Relaxed structures from a DFT study of W substituting for Ti at the (011) twin boundary in C54 TiSi2

They can include metastable forms and reference structures, such as a clean host or a free molecule. Learned potentials proposed many of the starting structures, and made any amorphous part.

A slab (128 Si, 63 Ti and 1 W atoms), relaxed in r2SCAN with the first 40 atoms held:
192
Lattice="9.5577 5.9227 0 -9.5577 5.9227 0 0 0 36.36" pbc="T T F"
Si 0.636 0.672 14.702
Si -5.349 3.63 14.705
Si -0.57 3.63 14.705
Si 4.209 3.63 14.705
Si -4.143 6.595 14.702
Si 0.636 6.595 14.702
Si 5.415 6.595 14.702
Si -0.57 9.553 14.705
Si -2.964 2.669 15.547
Si 1.815 2.669 15.547
Si -6.527 5.633 15.548
Si -1.748 5.633 15.548
Si 3.031 5.633 15.548
Si 7.81 5.633 15.548
Si -2.964 8.592 15.547
Si 1.815 8.592 15.547
Ti -0.604 1.732 16.701
Ti -4.108 4.691 16.7
Ti 0.671 4.692 16.7
Ti 5.45 4.691 16.7
Ti -5.383 7.656 16.701
Ti -0.604 7.655 16.701
Ti 4.175 7.655 16.701
Ti 0.671 10.614 16.7
Si -2.963 2.673 17.856
Si 1.816 2.673 17.856
Si -6.526 5.635 17.856
Si -1.747 5.635 17.856
Si 3.032 5.635 17.856
Si 7.811 5.635 17.856
Si -2.963 8.596 17.856
Si 1.816 8.596 17.856
Si 0.637 0.671 18.694
Si -5.348 3.632 18.695
Si -0.569 3.632 18.695
Si 4.21 3.632 18.695
Si -4.142 6.594 18.694
Si 0.637 6.594 18.694
Si 5.416 6.594 18.694
Si -0.569 9.555 18.695
Si 0.424 2.402 6.795
Si 5.231 8.27 6.827
Si -0.544 4.937 6.891
Si -5.356 5.044 6.912
Si 4.296 5.089 6.917
Si 0.505 8.191 6.865
Si -4.208 8.256 6.918
Si -0.699 10.895 6.927
Ti -1.825 1.401 7.719
Ti -6.575 7.343 7.716
Ti -1.783 7.29 7.736
Ti 2.988 7.307 7.732
Ti -2.97 4.317 7.784
Ti 1.837 4.305 7.792
Ti 1.778 10.261 7.766
W 6.568 4.341 7.935
Si 0.574 0.495 8.59
Si -4.171 6.388 8.603
Si 0.611 6.369 8.614
Si 5.386 6.445 8.628
Si -5.393 3.406 8.732
Si -0.595 9.301 8.745
Si -0.598 3.386 8.777
Si 4.176 3.414 8.751
Si -2.971 2.42 9.746
Si 1.798 2.405 9.739
Si -6.56 5.426 9.717
Si -1.774 5.393 9.741
Si 3.02 5.415 9.747
Si -2.968 8.342 9.744
Si 1.803 8.344 9.734
Si 7.822 5.394 9.801
Ti -0.562 1.492 10.716
Ti -4.16 4.464 10.711
Ti 0.636 4.465 10.718
Ti 5.416 4.462 10.715
Ti -5.336 7.412 10.706
Ti -0.568 7.394 10.708
Ti 4.209 7.419 10.723
Ti 0.624 10.387 10.71
Si -1.767 3.514 11.689
Si 3.013 3.515 11.68
Si -7.733 6.489 11.68
Si -2.956 6.472 11.693
Si 1.824 6.49 11.685
Si 6.593 6.493 11.693
Si -1.761 9.434 11.689
Si 3.004 9.445 11.678
Si 0.624 2.516 12.72
Si -5.343 5.478 12.715
Si -0.558 5.475 12.719
Si 4.219 5.474 12.725
Si -4.157 8.439 12.721
Si 0.62 8.444 12.709
Si 5.397 8.45 12.718
Si -0.553 11.398 12.724
Ti -1.744 1.588 13.673
Ti -2.968 4.553 13.67
Ti 1.812 4.551 13.669
Ti 6.59 4.552 13.677
Ti -6.524 7.513 13.672
Ti -1.745 7.513 13.669
Ti 3.034 7.515 13.67
Ti 1.812 10.476 13.671
Ti -1.744 1.596 19.73
Ti -2.967 4.557 19.727
Ti 1.813 4.557 19.727
Ti 6.591 4.557 19.728
Ti -6.523 7.518 19.73
Ti -1.744 7.518 19.73
Ti 3.034 7.519 19.73
Ti 1.812 10.479 19.727
Si 0.624 2.53 20.684
Si -5.334 5.488 20.682
Si -0.556 5.488 20.682
Si 4.223 5.488 20.681
Si -4.155 8.453 20.684
Si 0.623 8.453 20.684
Si 5.402 8.453 20.684
Si -0.555 11.411 20.682
Si -1.756 3.542 21.725
Si 3.023 3.542 21.725
Si -7.737 6.497 21.721
Si -2.958 6.497 21.721
Si 1.821 6.497 21.721
Si 6.599 6.498 21.721
Si -1.756 9.464 21.725
Si 3.023 9.464 21.725
Ti -0.563 1.499 22.678
Ti -4.153 4.461 22.681
Ti 0.626 4.461 22.681
Ti 5.405 4.461 22.681
Ti -5.341 7.421 22.678
Ti -0.562 7.421 22.678
Ti 4.216 7.421 22.678
Ti 0.626 10.383 22.681
Si -2.954 2.423 23.635
Si 1.825 2.423 23.635
Si -6.539 5.382 23.639
Si -1.76 5.383 23.639
Si 3.019 5.382 23.639
Si 7.798 5.382 23.639
Si -2.954 8.346 23.635
Si 1.825 8.346 23.635
Si 0.633 0.457 24.667
Si -5.336 3.438 24.685
Si -0.557 3.438 24.684
Si 4.222 3.438 24.685
Si -4.146 6.38 24.667
Si 0.633 6.38 24.667
Si 5.412 6.38 24.667
Si -0.557 9.361 24.684
Ti -1.743 1.41 25.631
Ti -6.522 7.333 25.631
Ti -1.743 7.333 25.631
Ti 3.036 7.333 25.631
Ti -2.956 4.34 25.655
Ti 1.823 4.34 25.655
Ti 6.602 4.34 25.655
Ti 1.823 10.263 25.655
Si 0.664 2.295 26.633
Si -5.355 5.306 26.633
Si -0.576 5.306 26.633
Si 4.202 5.306 26.633
Si -4.115 8.217 26.633
Si 0.664 8.217 26.633
Si 5.443 8.217 26.633
Si -0.576 11.229 26.633
Si -7.723 6.26 27.541
Si -2.944 6.26 27.541
Si 1.835 6.26 27.541
Si 6.613 6.26 27.541
Si -1.722 3.276 27.624
Si 3.057 3.276 27.624
Si -1.722 9.198 27.624
Si 3.057 9.198 27.624
Ti -0.565 1.226 28.612
Ti -4.158 4.274 28.557
Ti 0.621 4.274 28.557
Ti 5.399 4.274 28.557
Ti -5.343 7.149 28.612
Ti -0.565 7.149 28.612
Ti 4.215 7.149 28.612
Ti 0.621 10.197 28.557
Si -3.04 2.279 29.453
Si 1.738 2.279 29.453
Si -3.04 8.201 29.453
Si 1.738 8.202 29.453
Si -7.387 5.94 29.861
Si -2.608 5.94 29.862
Si 2.171 5.94 29.861
Si 6.949 5.94 29.862

A slab (128 Si and 64 Ti atoms), relaxed in r2SCAN with the first 40 atoms held:
192
Lattice="9.5577 5.9227 0 -9.5577 5.9227 0 0 0 36.36" pbc="T T F"
Si 0.636 0.672 14.702
Si -5.349 3.63 14.705
Si -0.57 3.63 14.705
Si 4.209 3.63 14.705
Si -4.143 6.595 14.702
Si 0.636 6.595 14.702
Si 5.415 6.595 14.702
Si -0.57 9.553 14.705
Si -2.964 2.669 15.547
Si 1.815 2.669 15.547
Si -6.527 5.633 15.548
Si -1.748 5.633 15.548
Si 3.031 5.633 15.548
Si 7.81 5.633 15.548
Si -2.964 8.592 15.547
Si 1.815 8.592 15.547
Ti -0.604 1.732 16.701
Ti -4.108 4.691 16.7
Ti 0.671 4.692 16.7
Ti 5.45 4.691 16.7
Ti -5.383 7.656 16.701
Ti -0.604 7.655 16.701
Ti 4.175 7.655 16.701
Ti 0.671 10.614 16.7
Si -2.963 2.673 17.856
Si 1.816 2.673 17.856
Si -6.526 5.635 17.856
Si -1.747 5.635 17.856
Si 3.032 5.635 17.856
Si 7.811 5.635 17.856
Si -2.963 8.596 17.856
Si 1.816 8.596 17.856
Si 0.637 0.671 18.694
Si -5.348 3.632 18.695
Si -0.569 3.632 18.695
Si 4.21 3.632 18.695
Si -4.142 6.594 18.694
Si 0.637 6.594 18.694
Si 5.416 6.594 18.694
Si -0.569 9.555 18.695
Si 0.467 2.371 6.815
Si 5.214 8.31 6.816
Si -0.545 4.912 6.887
Si -5.332 4.965 6.9
Si 4.248 5.097 6.897
Si -4.239 8.154 6.868
Si 0.502 8.191 6.863
Si -0.552 11.018 6.906
Ti -1.803 1.43 7.724
Ti -6.57 7.31 7.732
Ti -1.785 7.28 7.733
Ti 2.98 7.32 7.732
Ti -2.954 4.312 7.805
Ti 1.84 4.324 7.787
Ti 6.595 4.341 7.763
Ti 1.806 10.256 7.784
Si 0.602 0.489 8.635
Si -4.17 6.374 8.623
Si 0.613 6.377 8.617
Si 5.386 6.413 8.637
Si 4.201 3.416 8.696
Si -0.602 9.339 8.703
Si -5.385 3.394 8.778
Si -0.584 3.389 8.788
Si 1.817 2.423 9.741
Si -6.556 5.41 9.744
Si 3.021 5.413 9.743
Si 7.786 5.418 9.731
Si -2.967 8.349 9.723
Si 1.802 8.347 9.739
Si -2.971 2.42 9.757
Si -1.765 5.404 9.753
Ti -0.563 1.487 10.721
Ti -4.152 4.466 10.726
Ti 0.634 4.465 10.727
Ti 5.405 4.46 10.712
Ti -5.34 7.411 10.704
Ti -0.56 7.412 10.704
Ti 4.217 7.413 10.722
Ti 0.619 10.386 10.713
Si -1.763 3.512 11.694
Si 3.018 3.515 11.683
Si -7.736 6.487 11.687
Si -2.953 6.489 11.685
Si 1.827 6.489 11.685
Si 6.601 6.485 11.686
Si -1.768 9.438 11.675
Si 3.009 9.438 11.685
Si 0.625 2.518 12.721
Si -5.34 5.478 12.721
Si -0.559 5.481 12.719
Si 4.222 5.477 12.718
Si -4.156 8.443 12.711
Si 0.621 8.444 12.713
Si 5.402 8.441 12.722
Si -0.56 11.397 12.72
Ti -1.743 1.589 13.673
Ti -2.968 4.554 13.672
Ti 1.812 4.553 13.67
Ti 6.59 4.551 13.669
Ti -6.523 7.513 13.672
Ti -1.745 7.514 13.671
Ti 3.035 7.513 13.672
Ti 1.81 10.475 13.671
Ti -1.744 1.596 19.73
Ti -2.966 4.557 19.727
Ti 1.812 4.557 19.727
Ti 6.591 4.557 19.727
Ti -6.523 7.518 19.73
Ti -1.744 7.518 19.73
Ti 3.034 7.518 19.73
Ti 1.812 10.479 19.727
Si 0.623 2.53 20.684
Si -5.335 5.488 20.682
Si -0.556 5.488 20.681
Si 4.223 5.488 20.681
Si -4.155 8.453 20.684
Si 0.623 8.453 20.684
Si 5.402 8.453 20.684
Si -0.556 11.411 20.682
Si -1.756 3.541 21.725
Si 3.022 3.541 21.725
Si -7.737 6.497 21.721
Si -2.958 6.497 21.721
Si 1.82 6.497 21.721
Si 6.599 6.497 21.721
Si -1.756 9.464 21.725
Si 3.023 9.464 21.725
Ti -0.563 1.498 22.678
Ti -4.153 4.46 22.681
Ti 0.626 4.46 22.681
Ti 5.405 4.46 22.681
Ti -5.341 7.421 22.678
Ti -0.563 7.421 22.678
Ti 4.216 7.421 22.678
Ti 0.626 10.383 22.681
Si -2.954 2.423 23.635
Si 1.825 2.423 23.635
Si -6.539 5.382 23.639
Si -1.76 5.382 23.639
Si 3.019 5.382 23.639
Si 7.798 5.382 23.639
Si -2.954 8.345 23.635
Si 1.825 8.345 23.635
Si 0.633 0.457 24.667
Si -5.336 3.437 24.684
Si -0.557 3.437 24.684
Si 4.222 3.437 24.684
Si -4.146 6.379 24.667
Si 0.633 6.38 24.667
Si 5.412 6.38 24.667
Si -0.557 9.36 24.684
Ti -1.743 1.41 25.631
Ti -6.522 7.333 25.63
Ti -1.743 7.332 25.631
Ti 3.035 7.332 25.631
Ti -2.956 4.34 25.655
Ti 1.823 4.34 25.655
Ti 6.602 4.34 25.654
Ti 1.823 10.262 25.655
Si 0.664 2.295 26.633
Si -5.356 5.305 26.633
Si -0.577 5.305 26.633
Si 4.202 5.305 26.632
Si -4.115 8.217 26.633
Si 0.664 8.217 26.633
Si 5.443 8.217 26.633
Si -0.577 11.228 26.633
Si -7.724 6.259 27.54
Si -2.945 6.259 27.54
Si 1.834 6.259 27.54
Si 6.613 6.259 27.54
Si -1.722 3.275 27.624
Si 3.057 3.275 27.624
Si -1.722 9.198 27.624
Si 3.057 9.198 27.624
Ti -0.564 1.225 28.611
Ti -4.159 4.274 28.557
Ti 0.62 4.274 28.557
Ti 5.399 4.274 28.557
Ti -5.343 7.148 28.611
Ti -0.565 7.148 28.611
Ti 4.214 7.148 28.611
Ti 0.62 10.197 28.557
Si -3.043 2.278 29.452
Si 1.736 2.278 29.452
Si -3.043 8.201 29.452
Si 1.736 8.2 29.452
Si -7.385 5.939 29.86
Si -2.606 5.94 29.86
Si 2.173 5.939 29.86
Si 6.952 5.939 29.86
